Relaxed point defects in SrGa2O4 (P21/c)

Each is one defect in a periodic cell, named by the atoms that it adds and removes. Nearby atoms may have rearranged, and its site needn't be the most stable one. Unless it was free, the lattice is the bulk crystal's, which may come from another functional.

N in place of one O atom (Ga32NO63Sr16, charge -1), relaxed in r2SCAN:
112
Lattice="8.3847 -8.991 0.002 -8.3847 -8.991 -0.002 -7.6412 0 -10.6644" pbc="T T T"
O -5.796 -12.826 -10.18
O -13.961 -9.841 -10.225
O -5.471 -9.76 -10.238
O -5.851 -3.936 -10.23
O -11.962 -5.876 -9.956
O -3.578 -5.942 -9.973
O -6.428 -6.811 -9.866
N -6.62 -15.737 -9.776
Ga -1.876 -5.364 -9.496
Ga -10.265 -5.334 -9.492
Ga -5.341 -14.498 -9.381
Ga -5.259 -5.482 -9.385
Sr -7.755 -11.605 -9.263
Ga -9.579 -8.409 -9.27
Ga -1.18 -8.433 -9.263
Sr -7.737 -2.583 -9.283
Ga -6.29 -17.432 -9.198
Ga -6.248 -8.497 -9.165
Sr -12.261 -11.35 -9.061
Sr -3.87 -11.411 -9.039
O 0.406 -9.171 -8.681
O -7.95 -9.106 -8.746
O -10.157 -12.775 -8.525
O -1.73 -12.751 -8.52
O -10.754 -9.523 -8.391
O -2.401 -9.512 -8.376
O -1.346 -6.766 -8.438
O -9.685 -6.744 -8.449
O -4.847 -13.936 -7.625
O -4.892 -5.057 -7.618
O -5.467 -17.32 -7.474
O -5.964 -11.208 -7.536
O -5.501 -8.253 -7.47
O -5.95 -2.297 -7.54
O -7.693 -13.552 -7.224
O -7.689 -4.636 -7.223
Sr -3.439 -15.841 -6.983
Sr 0.586 -7.06 -6.869
Sr -3.391 -6.879 -6.944
Ga -9.405 -12.977 -6.825
Ga -1 -12.992 -6.821
Ga -6.043 -12.882 -6.72
Sr -7.882 -7.101 -6.714
Ga -6.051 -3.95 -6.713
Ga -10.402 -9.966 -6.621
Ga -1.986 -9.956 -6.625
Ga -5.366 -9.822 -6.493
Ga -5.383 -0.885 -6.501
O -9.226 -11.286 -6.137
O -0.847 -11.305 -6.119
O -3.676 -10.416 -6.021
O -3.685 -1.492 -6.039
O -1.783 -14.273 -5.762
O -9.808 -8.409 -5.792
O -1.385 -8.401 -5.783
O -1.815 -5.251 -5.758
O -5.847 -12.699 -4.899
O -6.228 -9.567 -4.875
O 2.169 -9.612 -4.863
O -5.835 -3.739 -4.904
O -3.966 -16.53 -4.646
O -3.948 -7.555 -4.612
O 1.585 -6.688 -4.564
O -6.795 -6.689 -4.508
Ga -2.277 -17.127 -4.175
Ga -2.242 -8.141 -4.166
Ga 2.737 -8.028 -4.068
Ga -5.633 -8.023 -4.022
Ga -1.572 -14.069 -3.948
Sr -8.15 -10.896 -3.926
Sr 0.232 -10.893 -3.927
Ga -1.57 -5.082 -3.948
Ga 1.765 -5.005 -3.856
Ga -6.62 -4.995 -3.825
Sr -4.237 -11.107 -3.707
Sr -4.242 -2.143 -3.707
O 0.06 -13.373 -3.429
O 0.065 -4.402 -3.416
O -2.141 -9.709 -3.18
O -2.173 -0.712 -3.191
O -1.697 -15.731 -3.124
O -2.734 -12.943 -3.064
O -1.68 -6.741 -3.109
O -2.728 -3.968 -3.053
O -5.267 -8.481 -2.261
O 3.099 -8.455 -2.294
O -6.34 -11.239 -2.225
O 2.043 -11.236 -2.213
O 2.529 -5.223 -2.161
O -5.843 -5.195 -2.144
O -8.074 -8.902 -1.985
O 0.313 -8.88 -1.911
Sr -3.789 -6.626 -1.584
Sr 4.613 -6.645 -1.608
Ga -1.386 -9.49 -1.488
Ga -1.385 -0.5 -1.509
Sr 0.145 -15.396 -1.376
Ga -6.463 -9.579 -1.371
Ga 1.948 -9.573 -1.385
Sr 0.143 -6.39 -1.403
Ga -2.383 -12.515 -1.292
Ga -2.358 -3.519 -1.29
Ga -5.754 -12.639 -1.187
Ga 2.651 -12.622 -1.149
O -1.217 -11.183 -0.802
O -1.17 -2.197 -0.842
O -4.067 -12.011 -0.732
O 4.35 -11.979 -0.745
O -1.813 -14.076 -0.471
O -2.155 -8.213 -0.419
O 6.228 -8.238 -0.416
O -1.765 -5.072 -0.449

N in place of one O atom (Ga32NO63Sr16, charge +1), loosely relaxed in r2SCAN:
112
Lattice="8.3847 -8.991 0.002 -8.3847 -8.991 -0.002 -7.6412 0 -10.6644" pbc="T T T"
O -5.563 -9.775 -10.215
O -13.833 -9.716 -10.23
O -5.821 -3.883 -10.181
O -5.73 -12.825 -10.103
O -6.424 -6.76 -9.947
O -6.43 -15.74 -9.809
O -3.549 -6 -9.844
O -11.965 -5.922 -9.83
Ga -10.25 -14.278 -9.51
Ga -10.238 -5.333 -9.497
Sr -7.756 -11.575 -9.41
Ga -5.263 -5.455 -9.358
Ga -5.269 -14.422 -9.253
Ga -9.577 -8.422 -9.263
Ga -1.166 -8.341 -9.269
Sr -7.738 -2.594 -9.272
Ga -6.259 -17.455 -9.153
Sr -3.703 -11.254 -9.214
Ga -6.305 -8.425 -9.202
Sr -12.244 -11.346 -9.024
O 0.424 -9.107 -8.754
O -7.951 -9.146 -8.736
O -1.688 -12.73 -8.576
O -10.091 -12.707 -8.546
O -9.628 -6.737 -8.479
O -1.186 -6.663 -8.474
O -10.78 -9.475 -8.356
O -2.448 -9.35 -8.368
O -4.847 -4.971 -7.604
O -4.947 -14.114 -7.462
O -5.582 -8.056 -7.523
O -5.961 -2.245 -7.542
O -5.537 -17.246 -7.449
O -7.499 -13.118 -7.364
O -7.662 -4.614 -7.264
Sr -3.33 -6.844 -7.094
Sr -3.39 -15.905 -6.947
Ga -0.984 -12.99 -6.857
Ga -9.279 -12.87 -6.873
N -4.856 -11.076 -6.926
Ga -1.973 -10.048 -6.724
Sr 0.547 -6.993 -6.706
Ga -6.05 -3.907 -6.695
Ga -5.829 -12.754 -6.603
Ga -10.435 -9.927 -6.583
Sr -7.941 -7.058 -6.641
Ga -5.428 -0.844 -6.481
O -3.493 -11.209 -6.316
Ga -5.445 -9.418 -6.324
O -0.743 -11.285 -6.207
O -9.309 -11.254 -6.041
O -3.731 -1.391 -5.995
O -1.543 -5.3 -5.867
O -1.725 -14.28 -5.783
O -1.495 -8.472 -5.843
O -9.883 -8.346 -5.779
O -6.694 -9.416 -4.956
O -4.2 -8.445 -5.041
O 2.116 -9.574 -4.857
O -5.881 -3.648 -4.877
O -5.968 -12.734 -4.768
O -3.995 -16.475 -4.558
O -6.608 -6.57 -4.577
O 1.5 -6.741 -4.447
Ga -2.43 -8.304 -4.272
Ga -2.302 -17.111 -4.135
Ga -1.583 -14.074 -3.96
Ga -5.824 -8.082 -3.999
Ga 2.72 -8.038 -4.01
Ga -1.631 -5.116 -4.03
Sr 0.224 -10.912 -3.943
Sr -4.273 -11.178 -3.812
Sr -8.272 -11.018 -3.831
Ga -6.611 -4.925 -3.786
Ga 1.712 -5.067 -3.745
Sr -4.271 -2.063 -3.658
O 0.045 -13.399 -3.387
O -2.16 -6.769 -3.321
O -0.021 -4.58 -3.275
O -2.202 -9.783 -3.209
O -2.674 -3.865 -3.187
O -2.16 -0.691 -3.156
O -1.68 -15.72 -3.102
O -2.77 -12.951 -3.102
O -5.254 -8.492 -2.317
O 3.108 -8.53 -2.257
O 1.957 -11.267 -2.164
O -6.322 -11.238 -2.212
O 2.506 -5.254 -2.074
O -5.89 -5.223 -2.085
O 0.268 -8.882 -1.962
O -8.051 -8.855 -1.894
Sr 4.577 -6.662 -1.578
Ga -1.427 -9.506 -1.533
Sr -3.87 -6.673 -1.45
Ga -1.373 -0.486 -1.483
Sr 0.111 -15.371 -1.367
Ga -6.439 -9.587 -1.372
Ga 1.885 -9.583 -1.379
Sr 0.039 -6.436 -1.422
Ga -2.344 -3.531 -1.39
Ga -2.402 -12.517 -1.341
Ga -5.748 -12.643 -1.158
Ga 2.637 -12.632 -1.136
O 4.35 -11.979 -0.871
O -1.22 -11.197 -0.87
O -1.17 -2.211 -0.863
O -4.056 -12.067 -0.681
O -1.797 -14.055 -0.483
O -1.877 -5.118 -0.532
O -2.145 -8.229 -0.425
O 6.235 -8.208 -0.413

N in place of one O atom (Ga32NO63Sr16, charge +3, atomic moments summing to 1.5 μB), loosely relaxed in r2SCAN:
112
Lattice="8.3847 -8.991 0.002 -8.3847 -8.991 -0.002 -7.6412 0 -10.6644" pbc="T T T"
O -5.035 -9.527 -10.286
O -6.098 -3.851 -10.258
O -5.822 -12.924 -10.231
O -13.677 -9.64 -10.229
O -6.404 -15.706 -9.822
O -3.924 -6.382 -9.765
O -11.851 -6.3 -9.717
Sr -8.058 -12.242 -9.595
O -6.566 -6.822 -9.623
Ga -10.37 -8.121 -9.468
Ga -2.203 -5.413 -9.545
Ga -10.196 -5.318 -9.464
Ga -5.156 -14.46 -9.386
Ga -1.183 -8.368 -9.371
Ga -5.114 -7.973 -9.386
Ga -5.531 -5.313 -9.322
Ga -6.177 -17.412 -9.177
Sr -7.95 -2.454 -9.196
Sr -3.837 -11.401 -8.988
Sr -12.34 -11.391 -8.917
O 0.483 -8.965 -8.796
O -1.777 -12.784 -8.464
O -2.191 -9.666 -8.543
O -10.6 -9.618 -8.517
O -9.627 -6.784 -8.454
O -1.462 -6.756 -8.494
O -10.364 -12.916 -8.434
O -7.169 -10.363 -8.035
O -4.843 -13.734 -7.68
O -4.917 -4.757 -7.672
O -5.449 -17.141 -7.473
N -6.204 -10.924 -7.48
O -5.193 -8.088 -7.544
O -6.104 -2.129 -7.537
O -7.749 -13.507 -7.372
O -7.716 -4.656 -7.21
Sr -7.708 -7.153 -6.962
Sr -3.444 -15.64 -6.793
Ga -0.999 -12.964 -6.772
Ga -9.448 -12.917 -6.817
Sr 0.447 -7.059 -6.832
Sr -3.368 -6.492 -6.846
Ga -6.159 -12.894 -6.724
Ga -1.89 -9.96 -6.746
Ga -10.377 -9.887 -6.683
Ga -6.167 -3.786 -6.701
Ga 2.98 -9.74 -6.532
O -3.611 -10.608 -6.3
Ga -4.919 -9.338 -6.253
O -0.702 -11.243 -6.204
O -3.703 -1.436 -6.234
O -9.292 -11.25 -6.098
O -1.428 -8.4 -5.856
O -9.833 -8.305 -5.889
O -1.959 -14.048 -5.671
O -1.679 -5.222 -5.686
O -6.223 -9.515 -4.951
O -6.005 -12.666 -4.933
O 2.242 -9.534 -4.859
O -4.045 -7.989 -4.917
O -5.934 -3.638 -4.892
O -6.731 -6.606 -4.666
O 1.601 -6.617 -4.685
O -3.915 -16.457 -4.497
Ga -2.287 -8.229 -4.231
Ga -10.576 -8.123 -4.205
Ga 2.73 -7.934 -4.07
Sr -8.044 -10.886 -3.962
Sr 0.33 -10.833 -3.957
Ga -5.735 -7.978 -3.998
Ga -1.591 -14.046 -3.889
Sr -4.155 -11.289 -3.936
Ga -1.568 -5.077 -3.872
Ga -6.708 -4.955 -3.864
Sr -4.154 -2.154 -3.888
Ga 1.678 -5.006 -3.83
O 0.004 -13.281 -3.396
O -2.148 -9.794 -3.259
O 0.023 -4.365 -3.302
O -2.096 -0.723 -3.259
O -1.821 -6.793 -3.183
O -1.573 -15.741 -3.145
O -2.823 -4.047 -2.986
O -2.931 -13.15 -2.939
O -5.285 -8.265 -2.259
O 2.86 -8.197 -2.256
O -5.968 -11.195 -2.166
O 2.276 -11.165 -2.176
O -5.957 -5.21 -2.18
O 2.437 -5.244 -2.16
O -7.988 -9.017 -1.965
O 0.229 -9.081 -1.758
Sr 4.595 -6.594 -1.755
Sr -3.8 -6.417 -1.616
Ga -1.357 -0.508 -1.555
Ga -1.539 -9.552 -1.506
Sr 0.134 -15.486 -1.362
Ga -6.305 -9.535 -1.375
Ga 1.984 -9.527 -1.357
Sr 0.112 -6.549 -1.315
Ga -2.34 -3.577 -1.252
Ga -2.566 -12.658 -1.218
Ga 2.676 -12.654 -1.192
Ga 2.561 -3.719 -1.136
O -1.32 -2.16 -0.776
O -1.631 -11.192 -0.722
O -2.304 -8.171 -0.551
O 4.368 -12.559 -0.457
O 6.316 -8.144 -0.528
O -1.71 -5.133 -0.422
O -1.763 -14.095 -0.309
O -4.158 -12.825 -0.277

N in place of one O atom (Ga32NO63Sr16, charge +2, atomic moments summing to 0.8 μB), loosely relaxed in r2SCAN:
112
Lattice="8.3847 -8.991 0.002 -8.3847 -8.991 -0.002 -7.6412 0 -10.6644" pbc="T T T"
O -13.181 -6.639 -10.361
O -6.131 -12.78 -10.182
O -13.823 -9.828 -10.24
O -5.76 -3.861 -10.206
O -5.599 -9.742 -10.139
O -6.312 -6.714 -9.949
O -3.479 -6.001 -9.872
N -5.981 -15.785 -9.789
Ga -10.155 -14.356 -9.562
Ga -10.306 -5.039 -9.604
Ga -9.69 -8.281 -9.359
Ga -5.167 -5.416 -9.391
Ga -1.177 -8.409 -9.309
Sr -7.738 -2.63 -9.346
Sr -7.94 -11.18 -9.242
Ga -6.215 -17.603 -9.128
Ga -6.238 -8.334 -9.141
Sr -12.218 -11.433 -9.017
Ga -6.201 -14.088 -8.917
Sr -3.938 -11.339 -8.946
O 0.447 -9.126 -8.776
O -10.341 -6.643 -8.75
O -8.007 -8.684 -8.673
O -10.023 -12.785 -8.59
O -1.757 -12.619 -8.468
O -10.542 -9.693 -8.541
O -1.098 -6.722 -8.496
O -2.393 -9.45 -8.4
O -4.806 -13.704 -7.7
O -4.815 -4.917 -7.629
O -7.464 -13.645 -7.472
O -6.095 -11.089 -7.511
O -5.47 -8.141 -7.456
O -6.001 -2.209 -7.543
O -5.519 -17.254 -7.426
O -7.692 -4.589 -7.31
Sr -3.333 -6.817 -7.023
Sr -3.561 -15.678 -6.864
Ga -9.259 -13.026 -6.935
Ga -0.972 -12.923 -6.808
Ga -10.321 -9.993 -6.723
Sr -7.957 -7.024 -6.68
Ga -6.064 -3.892 -6.746
Ga -5.973 -12.699 -6.638
Ga -2.024 -9.971 -6.65
Sr 0.466 -7.249 -6.585
Ga -5.373 -9.713 -6.506
Ga -5.342 -0.86 -6.481
O -9.086 -11.32 -6.269
O -3.728 -10.516 -6.161
O -3.627 -1.513 -6.168
O -0.843 -11.255 -6.07
O -9.864 -8.398 -5.891
O -1.713 -14.272 -5.798
O -1.486 -8.402 -5.815
O -1.54 -5.298 -5.792
O -6.203 -9.552 -4.876
O -5.893 -3.706 -4.918
O -5.913 -12.684 -4.848
O 2.228 -9.608 -4.832
O -3.971 -7.504 -4.666
O -3.974 -16.535 -4.593
O -6.856 -6.695 -4.491
O 1.571 -6.708 -4.445
Ga -2.268 -17.153 -4.227
Ga -2.295 -8.132 -4.183
Ga -1.564 -14.069 -3.971
Sr -8.091 -10.877 -3.969
Ga -5.639 -7.991 -4.047
Ga 2.752 -8.043 -3.958
Ga -1.541 -5.086 -3.951
Sr 0.307 -10.93 -3.895
Ga -6.632 -4.992 -3.841
Ga 1.74 -5.001 -3.779
Sr -4.178 -2.171 -3.822
Sr -4.203 -11.101 -3.741
O 0.056 -13.376 -3.395
O 0.048 -4.359 -3.361
O -2.108 -0.748 -3.26
O -1.646 -15.762 -3.194
O -2.146 -9.711 -3.238
O -2.759 -12.99 -3.087
O -1.685 -6.744 -3.139
O -2.799 -4.047 -3.024
O -5.251 -8.474 -2.299
O -6.276 -11.252 -2.235
O 3.145 -8.47 -2.202
O -5.915 -5.293 -2.149
O 2.544 -5.226 -2.128
O 2.486 -11.319 -1.973
O 0.398 -9.038 -2.002
O -8.064 -8.998 -1.911
Ga -1.355 -9.51 -1.568
Sr -3.798 -6.653 -1.617
Sr 4.642 -6.601 -1.618
Sr 0.135 -15.484 -1.533
Ga -1.429 -0.509 -1.535
Ga -6.388 -9.601 -1.39
Sr 0.205 -6.498 -1.445
Ga -2.316 -12.543 -1.331
Ga 2.023 -9.632 -1.311
Ga -2.342 -3.655 -1.292
Ga -5.68 -12.634 -1.179
Ga 2.634 -12.871 -0.987
O -1.165 -11.194 -0.887
O -3.983 -12.097 -0.685
O -1.545 -2.141 -0.711
O -1.72 -14.125 -0.542
O -2.076 -8.185 -0.525
O 6.306 -8.159 -0.462
O -1.518 -5.05 -0.383
O 4.422 -13.045 -0.237

N in place of one O atom (Ga64NO127Sr32, atomic moments summing to 0.6 μB), relaxed in r2SCAN:
224
Lattice="-7.6412 8.991 -10.6644 -7.6412 -8.991 -10.6644 -9.1282 8.991 10.6604" pbc="T T T"
O -13.131 0.699 -18.116
Sr -15.52 1.875 -17.355
Ga -13.018 -0.87 -17.148
O -17.783 3.705 -16.431
O -13.869 -0.59 -15.529
O -11.593 1.453 -15.284
O -14.442 2.301 -15.165
Ga -13.273 0.967 -14.698
Ga -17.596 3.916 -14.615
Ga -14.266 3.999 -14.493
Sr -11.881 -2.123 -14.368
O -15.968 4.606 -14.071
O -17.698 2.251 -13.788
O -10.393 -3.963 -13.721
O -18.771 5.02 -13.724
O -10.391 5.016 -13.717
O -12.898 0.52 -12.938
O -13.981 6.747 -12.875
O -13.501 3.778 -12.805
O -15.704 0.113 -12.589
Sr -11.411 2.368 -12.281
Ga -9.026 -0.493 -12.164
Sr -15.885 2.595 -12.064
Ga -10.009 -3.524 -11.958
Ga -14.077 -0.58 -12.047
Ga -18.398 5.473 -11.962
Ga -10.017 5.466 -11.955
Ga -13.393 5.35 -11.828
O -8.847 -2.188 -11.482
O -17.236 6.807 -11.482
O -8.851 6.798 -11.476
O -11.692 -3.044 -11.372
O -20.081 5.953 -11.379
O -11.699 5.953 -11.373
O -9.414 -5.088 -11.139
O -9.791 0.782 -11.09
O -17.806 3.918 -11.127
O -9.424 3.914 -11.116
O -13.869 -0.784 -10.234
O -14.24 5.079 -10.209
O -22.289 8.174 -10.237
O -13.876 8.21 -10.239
O -11.965 3.041 -9.956
O -14.81 2.189 -9.851
Ga -10.248 -5.352 -9.51
Ga -18.652 3.649 -9.506
Ga -10.273 3.645 -9.496
Ga -13.647 3.524 -9.374
Sr -7.769 -2.578 -9.27
Ga -9.588 0.58 -9.276
Sr -16.161 6.405 -9.273
Sr -7.771 6.388 -9.266
Ga -17.975 9.575 -9.281
Ga -9.576 9.562 -9.278
Ga -14.632 0.496 -9.164
Ga -23.025 9.466 -9.151
Ga -14.636 9.491 -9.168
Sr -12.241 -2.376 -9.043
Sr -20.635 6.62 -9.048
Sr -12.249 6.63 -9.048
O -7.954 -0.102 -8.741
O -16.341 8.891 -8.745
O -7.96 8.868 -8.701
O -9.648 -6.745 -8.463
O -10.138 -3.783 -8.529
O -18.062 2.252 -8.459
O -18.54 5.222 -8.533
O -10.161 5.216 -8.518
O -10.753 -0.532 -8.381
O -9.692 2.245 -8.45
O -19.148 8.471 -8.386
O -10.766 8.477 -8.38
O -13.272 3.976 -7.613
O -14.349 6.75 -7.554
O -5.976 -2.237 -7.537
O -13.871 0.72 -7.473
O -5.494 0.729 -7.477
O -5.964 6.732 -7.541
O -13.87 9.716 -7.48
O -7.67 -4.628 -7.261
O -16.077 4.388 -7.263
O -7.697 4.38 -7.255
Sr -20.175 11.119 -6.952
Sr -11.772 11.117 -6.964
Sr -11.785 2.127 -6.946
Ga -9.372 -4.012 -6.842
Ga -17.779 4.998 -6.844
Ga -9.398 4.989 -6.829
Ga -6.054 -3.906 -6.714
Sr -16.258 1.904 -6.729
Sr -7.878 1.896 -6.729
Ga -14.448 5.084 -6.729
Ga -6.065 5.066 -6.717
Sr -16.261 10.893 -6.736
Ga -10.379 -0.984 -6.62
Ga -18.773 8.017 -6.626
Ga -10.386 8.012 -6.624
Ga -13.758 -0.852 -6.498
Ga -5.382 -0.84 -6.497
Ga -13.762 8.146 -6.503
O -9.209 -2.318 -6.152
O -17.597 6.689 -6.158
O -9.222 6.681 -6.141
O -12.066 -1.46 -6.041
O -20.45 7.52 -6.038
O -12.072 7.535 -6.044
O -9.796 0.574 -5.782
O -18.558 3.72 -5.784
O -10.162 3.71 -5.757
O -18.181 9.572 -5.79
O -9.8 9.568 -5.784
O -18.541 12.703 -5.764
O -5.865 -3.711 -4.899
O -14.607 -0.578 -4.878
O -6.238 -0.581 -4.879
O -14.242 5.292 -4.917
O -5.86 5.276 -4.904
O -14.613 8.417 -4.886
O -3.971 1.448 -4.643
O -12.34 1.457 -4.615
O -12.337 10.455 -4.634
O -15.195 2.312 -4.501
O -6.816 2.309 -4.514
O -15.189 11.305 -4.528
Ga -10.645 0.852 -4.164
Ga -19.027 9.844 -4.17
Ga -10.65 9.844 -4.166
Ga -14.021 9.974 -4.054
Ga -14.025 0.976 -4.036
Ga -5.649 0.975 -4.043
Ga -18.366 3.927 -3.973
Ga -18.341 12.908 -3.95
Sr -8.154 -1.902 -3.932
Ga -9.955 3.916 -3.945
Sr -16.537 7.102 -3.943
Sr -8.154 7.087 -3.926
Ga -15.008 4.02 -3.847
Ga -6.625 4.001 -3.83
Ga -15.01 12.996 -3.839
Sr -12.623 -2.133 -3.717
Sr -4.245 -2.132 -3.716
Sr -12.622 6.869 -3.714
O -16.725 4.606 -3.442
O -8.327 4.607 -3.403
O -16.712 13.601 -3.412
O -10.539 -0.719 -3.187
O -18.479 2.257 -3.153
O -18.917 8.273 -3.192
O -10.535 8.276 -3.187
O -10.058 2.25 -3.119
O -11.129 5.022 -3.056
O -18.441 11.242 -3.124
O -13.672 0.545 -2.265
O -5.269 0.527 -2.283
O -13.648 9.526 -2.293
O -14.252 3.802 -2.154
O -6.336 6.744 -2.206
O -14.723 6.758 -2.223
O -14.244 12.772 -2.151
O -14.716 15.74 -2.22
O -5.859 3.775 -2.142
O -16.466 0.086 -1.968
O -8.072 0.112 -1.923
O -16.454 9.109 -1.93
Sr -12.159 2.383 -1.628
Sr -3.776 2.36 -1.612
Sr -12.156 11.364 -1.623
Ga -9.775 -0.491 -1.5
Ga -1.395 -0.507 -1.506
Sr -16.644 2.589 -1.536
Ga -9.766 8.501 -1.5
Ga -14.839 -0.581 -1.386
Ga -6.441 -0.577 -1.388
Sr -8.245 2.596 -1.397
Ga -14.821 8.424 -1.395
Sr -16.628 11.591 -1.405
Ga -10.75 5.48 -1.296
Ga -5.746 5.345 -1.163
Ga -14.128 5.369 -1.167
Ga -14.134 14.342 -1.172
O -9.58 6.808 -0.819
O -12.43 5.977 -0.727
O -10.161 3.923 -0.459
O -10.54 0.788 -0.43
O -2.149 0.769 -0.427
O -10.528 9.781 -0.43
O -14.613 8.228 0.418
O -14.981 14.066 0.447
O -14.938 5.148 0.477
O -6.588 5.075 0.459
N -15.519 2.174 0.721
O -4.307 3.032 0.721
O -12.706 3.073 0.688
O -12.704 12.033 0.704
O -7.16 2.191 0.808
O -15.56 11.188 0.806
Ga -11.011 3.657 1.161
Ga -5.993 3.519 1.292
Ga -14.385 3.563 1.299
Ga -14.389 12.514 1.283
Sr -8.514 6.398 1.397
Ga -10.323 9.575 1.383
Ga -15.381 9.498 1.493
Sr -12.996 6.631 1.614
O -8.694 8.884 1.923
O -10.892 5.225 2.139
O -10.439 2.251 2.207
O -11.5 8.477 2.277
O -14.016 12.962 3.045
O -13.978 4.014 3.055
O -5.623 3.974 3.053
O -6.702 6.741 3.119
O -8.434 4.384 3.405
Sr -12.527 11.113 3.695
Ga -10.137 4.992 3.83
Ga -6.804 5.074 3.942
Ga -11.129 8.016 4.035
O -9.963 6.686 4.515
O -12.816 7.542 4.618
O -10.541 9.573 4.872
O -6.603 5.281 5.755
Ga -11.411 9.833 6.481
Sr -8.891 7.096 6.726
O -11.297 8.269 7.468
